Relaxed point defects in Ti3C4W (P63/mmc)

Each is one defect in a periodic cell, named by the atoms that it adds and removes. Nearby atoms may have rearranged, and its site needn't be the most stable one. Unless it was free, the lattice is the bulk crystal's, which may come from another functional.

Cu in place of one Ti atom (C56CuTi41W14, net moment 0.7 μB), relaxed in r2SCAN:
112
Lattice="6.0807 5.266 0 1.5202 -7.899 0 -1.5202 2.633 -20.2199" pbc="T T T"
Ti 0.005 -5.261 -20.202
Ti 1.526 -2.635 -20.202
Ti 0.002 -0.002 -20.209
Ti 3.044 0.002 -20.201
Ti 1.52 2.634 -20.203
Ti 4.562 2.637 -20.209
Ti 3.047 5.269 -20.209
C -0.037 -3.485 -18.994
C 1.53 -0.894 -18.952
C 4.575 -0.862 -18.952
C 0.002 1.708 -18.995
C 3.025 1.76 -18.953
C 1.568 4.414 -18.995
C 4.563 4.389 -18.961
Cu 0.007 3.512 -17.96
Ti 0.012 -1.783 -17.693
Ti 3.027 -1.778 -17.688
Ti 1.509 0.904 -17.688
Ti 4.591 0.877 -17.687
Ti 3.014 3.519 -17.695
Ti 4.583 6.168 -17.694
C 1.521 -2.642 -16.419
C 0.001 0.009 -16.438
C 3.042 0.001 -16.431
C 6.089 0.005 -16.418
C 1.512 2.64 -16.42
C 4.569 2.63 -16.438
C 3.035 5.263 -16.439
W 0.005 -3.509 -15.165
W 3.04 -3.514 -15.165
W -0.003 1.759 -15.165
W 4.561 4.389 -15.162
W 1.517 -0.86 -15.148
W 4.549 -0.888 -15.148
W 3.057 1.751 -15.148
C 1.521 -2.625 -13.884
C -0.002 0.009 -13.878
C 3.041 0.001 -13.872
C 6.076 -0.003 -13.883
C 1.527 2.631 -13.884
C 4.57 2.632 -13.878
C 3.036 5.261 -13.877
Ti 1.521 -4.387 -12.635
Ti 0 -1.754 -12.628
Ti 3.04 -1.754 -12.625
Ti 1.522 0.88 -12.626
Ti 4.562 0.878 -12.626
Ti 3.042 3.513 -12.628
Ti 4.562 6.144 -12.628
C 3.042 -3.51 -11.366
C 1.522 -0.877 -11.364
C 4.562 -0.876 -11.364
C 0.001 1.757 -11.366
C 3.041 1.757 -11.364
C 6.083 1.757 -11.366
C 4.562 4.389 -11.366
Ti 1.522 -2.632 -10.112
Ti 4.562 -2.632 -10.111
Ti 0.002 0.001 -10.111
Ti 3.042 0.001 -10.109
Ti 6.083 0.001 -10.112
Ti 1.522 2.634 -10.112
Ti 4.562 2.634 -10.111
C 1.522 -4.387 -8.85
C 0.002 -1.754 -8.85
C 3.042 -1.754 -8.85
C 6.083 -1.754 -8.85
C 3.042 3.512 -8.85
C 1.522 0.879 -8.85
C 4.562 0.879 -8.85
Ti 1.522 -6.142 -7.592
Ti 3.042 -3.509 -7.592
Ti 1.522 -0.877 -7.591
Ti 4.563 -0.876 -7.591
Ti 3.042 1.757 -7.591
Ti 6.083 1.757 -7.591
Ti 4.563 4.39 -7.591
C 3.043 -5.265 -6.336
C 1.522 -2.632 -6.336
C 4.563 -2.632 -6.337
C 0.002 0.001 -6.336
C 3.043 0.001 -6.336
C 6.083 0.002 -6.336
C 4.563 2.634 -6.336
W 1.523 -4.387 -5.057
W 3.043 -1.754 -5.057
W 6.083 -1.754 -5.057
W 1.523 0.879 -5.056
W 4.563 0.879 -5.056
W 3.043 3.512 -5.057
W 6.083 3.513 -5.057
C 3.044 -5.265 -3.773
C 1.523 -2.63 -3.775
C 4.563 -2.632 -3.776
C 0.002 0.002 -3.773
C 3.042 0.001 -3.773
C 6.084 0 -3.775
C 4.562 2.634 -3.775
Ti 1.522 -6.144 -2.512
Ti 3.045 -3.51 -2.509
Ti 1.526 -0.877 -2.512
Ti 4.563 -0.877 -2.509
Ti 3.043 1.759 -2.513
Ti 6.084 1.757 -2.515
Ti 4.564 4.391 -2.509
C 1.523 -4.386 -1.264
C 4.565 -4.383 -1.261
C 3.046 -1.758 -1.261
C 6.08 -1.754 -1.261
C 1.524 0.879 -1.252
C 4.566 0.879 -1.264
C 6.083 3.511 -1.264

Cu in place of one W atom (C56CuTi42W13), relaxed in r2SCAN:
112
Lattice="6.0807 5.266 0 1.5202 -7.899 0 -1.5202 2.633 -20.2199" pbc="T T T"
Ti 1.517 -2.638 -20.207
Ti -0.001 -0.01 -20.213
Ti 3.044 -0.004 -20.216
Ti -1.518 2.631 -20.212
Ti 4.562 2.624 -20.209
C 1.528 -0.88 -18.959
C 4.561 -0.88 -18.964
C 0 1.745 -18.959
C 3.036 1.758 -18.958
C 1.518 4.391 -18.96
C 4.557 4.375 -18.97
C 0.001 -3.518 -18.941
Ti 1.493 -4.405 -17.664
Ti 0 -1.773 -17.665
Ti 3.052 -1.751 -17.73
Ti 1.525 0.877 -17.722
Ti 4.589 0.862 -17.664
Ti 3.02 3.51 -17.735
Ti 4.564 6.117 -17.723
C 6.082 -0.049 -16.456
C 3.035 5.268 -16.477
C 1.55 -2.597 -16.428
C -0.003 -0.01 -16.445
C 3.056 0.014 -16.449
C 1.507 2.645 -16.446
C 4.531 2.665 -16.429
W 3.072 -3.498 -15.165
Cu 0.002 -3.127 -15.165
W 4.565 -0.885 -15.165
W 1.558 -0.833 -15.165
W -0.009 1.744 -15.165
W 3.01 1.772 -15.165
W 4.515 4.425 -15.165
C 1.551 -2.597 -13.902
C -0.002 -0.01 -13.885
C 3.057 0.014 -13.881
C 6.082 -0.049 -13.873
C 1.507 2.645 -13.884
C 4.531 2.664 -13.901
C 3.035 5.268 -13.853
Ti 1.493 -4.406 -12.665
Ti 0.001 -1.773 -12.665
Ti 4.589 0.862 -12.665
Ti 3.053 -1.751 -12.599
Ti 1.525 0.877 -12.608
Ti 3.02 3.509 -12.595
Ti 4.564 6.117 -12.607
C 3.038 -3.508 -11.37
C 1.528 -0.88 -11.371
C 4.561 -0.88 -11.366
C 0 1.745 -11.371
C 6.082 1.748 -11.389
C 3.036 1.758 -11.372
C 4.557 4.375 -11.36
Ti 1.517 -2.638 -10.122
Ti 4.563 -2.64 -10.104
Ti -0.001 -0.01 -10.116
Ti 3.045 -0.004 -10.114
Ti 6.083 -0.002 -10.118
Ti 1.516 2.627 -10.11
Ti 4.562 2.623 -10.121
C 1.519 -4.393 -8.857
C 0.001 -1.763 -8.856
C 1.521 0.873 -8.851
C 4.563 0.872 -8.855
C 3.039 -1.76 -8.85
C 6.081 -1.76 -8.85
C 3.039 3.504 -8.849
Ti 1.52 -6.149 -7.596
Ti 3.04 -3.514 -7.597
Ti 1.521 -0.882 -7.599
Ti 4.561 -0.882 -7.595
Ti 3.04 1.751 -7.597
Ti 6.081 1.752 -7.596
Ti 4.561 4.383 -7.595
C 3.04 -5.272 -6.336
C 1.52 -2.639 -6.337
C 4.561 -2.639 -6.335
C 0 -0.005 -6.336
C 3.04 -0.006 -6.336
C 6.081 -0.005 -6.337
C 4.561 2.627 -6.337
W 1.521 -4.394 -5.054
W 3.04 -1.761 -5.056
W 6.081 -1.76 -5.054
W 1.52 0.872 -5.054
W 4.56 0.872 -5.056
W 3.04 3.505 -5.055
W 6.081 3.505 -5.056
C 3.04 -5.272 -3.773
C 1.52 -2.639 -3.773
C 4.56 -2.639 -3.774
C 0.001 -0.005 -3.773
C 3.04 -0.006 -3.774
C 6.081 -0.005 -3.773
C 4.561 2.627 -3.775
Ti 1.52 -6.147 -2.514
Ti 3.041 -3.515 -2.511
Ti 1.52 -0.882 -2.514
Ti 4.56 -0.881 -2.513
Ti 3.04 1.752 -2.514
Ti 6.081 1.75 -2.515
Ti 4.561 4.385 -2.515
C 1.521 -4.396 -1.254
C 4.56 -4.393 -1.26
C 3.041 -1.76 -1.259
C 6.083 -1.76 -1.255
C 1.519 0.873 -1.253
C 4.56 0.871 -1.261
C 6.081 3.506 -1.26
Ti 3.036 -0.005 0
Ti 4.563 2.627 -0.006

Cu in place of one C atom (C55CuTi42W14), relaxed in r2SCAN:
112
Lattice="6.0807 5.266 0 1.5202 -7.899 0 -1.5202 2.633 -20.2199" pbc="T T T"
Ti 0.019 -0.041 -20.216
Ti 3.066 0.037 -20.216
Ti 1.475 2.637 -20.216
Cu 0 -3.511 -18.968
C 1.516 -0.877 -18.957
C 4.565 -0.876 -18.959
C 0.003 1.759 -18.957
C 3.042 1.751 -18.957
C 1.517 4.392 -18.959
C 4.559 4.384 -18.959
Ti 3.015 -1.802 -17.722
Ti 1.52 0.878 -17.73
Ti 3.093 3.512 -17.722
Ti 4.532 6.189 -17.722
Ti -0.002 -1.599 -17.579
Ti 4.425 0.799 -17.579
Ti 0.136 3.433 -17.579
C 1.519 -2.632 -16.43
C -0.001 0.02 -16.408
C 3.023 -0.011 -16.408
C 6.081 0 -16.429
C 1.538 2.624 -16.408
C 4.56 2.632 -16.43
C 3.04 5.266 -16.433
W 0 -3.511 -15.15
W 3.043 -3.503 -15.134
W 1.518 -0.882 -15.129
W 4.566 -0.884 -15.134
W -0.003 1.759 -15.129
W 3.044 1.757 -15.129
W 4.552 4.387 -15.134
C 1.522 -2.633 -13.862
C -0.003 -0.004 -13.86
C 3.044 -0.001 -13.86
C 6.079 -0.002 -13.861
C 1.518 2.637 -13.86
C 4.559 2.635 -13.862
C 3.04 5.266 -13.86
Ti 1.519 -4.387 -12.609
Ti -0.001 -1.757 -12.609
Ti 3.04 -1.753 -12.609
Ti 1.52 0.878 -12.611
Ti 4.562 0.877 -12.609
Ti 3.038 3.51 -12.609
Ti 4.562 6.142 -12.609
C 3.04 -3.51 -11.357
C 1.519 -0.878 -11.357
C 4.561 -0.878 -11.357
C 0 1.756 -11.357
C 3.041 1.755 -11.357
C 6.08 1.755 -11.358
C 4.56 4.388 -11.357
Ti 1.52 -2.633 -10.104
Ti 4.56 -2.633 -10.105
Ti 0 0 -10.105
Ti 3.04 0 -10.105
Ti 6.081 0 -10.104
Ti 1.52 2.633 -10.105
Ti 4.56 2.633 -10.105
C 1.52 -4.388 -8.852
C 0 -1.756 -8.851
C 3.04 -1.755 -8.85
C 6.081 -1.756 -8.852
C 1.52 0.878 -8.852
C 4.56 0.878 -8.851
C 3.04 3.511 -8.851
Ti 1.52 -6.144 -7.601
Ti 3.041 -3.511 -7.598
Ti 1.521 -0.878 -7.598
Ti 4.561 -0.878 -7.598
Ti 3.041 1.755 -7.6
Ti 6.081 1.756 -7.6
Ti 4.56 4.388 -7.6
C 3.041 -5.267 -6.349
C 1.521 -2.635 -6.345
C 4.562 -2.632 -6.346
C 0 0 -6.349
C 3.039 0.001 -6.346
C 6.081 0 -6.349
C 4.561 2.633 -6.348
W 1.52 -4.392 -5.072
W 3.041 -1.755 -5.067
W 6.085 -1.754 -5.072
W 1.518 0.88 -5.072
W 4.561 0.877 -5.071
W 3.041 3.51 -5.071
W 6.081 3.511 -5.071
C 3.038 -5.267 -3.796
C 1.521 -2.636 -3.791
C 4.563 -2.632 -3.791
C 0.001 0.002 -3.797
C 3.038 0.001 -3.791
C 6.083 -0.002 -3.796
C 4.561 2.633 -3.796
Ti 3.038 1.755 -2.56
Ti 6.083 1.753 -2.56
Ti 4.562 4.391 -2.56
Ti 1.52 -6.144 -2.511
Ti 3.04 -3.493 -2.539
Ti 1.537 -0.886 -2.539
Ti 4.546 -0.887 -2.539
C 1.521 -4.39 -1.275
C 4.571 -4.382 -1.29
C 3.041 -1.755 -1.282
C 6.082 -1.754 -1.275
C 1.518 0.878 -1.275
C 4.55 0.884 -1.29
C 6.081 3.498 -1.29
Ti 3.173 -5.19 -0.124
Ti 5.949 0.077 -0.124
Ti 6.08 5.113 -0.124
Ti 4.561 2.633 0.001
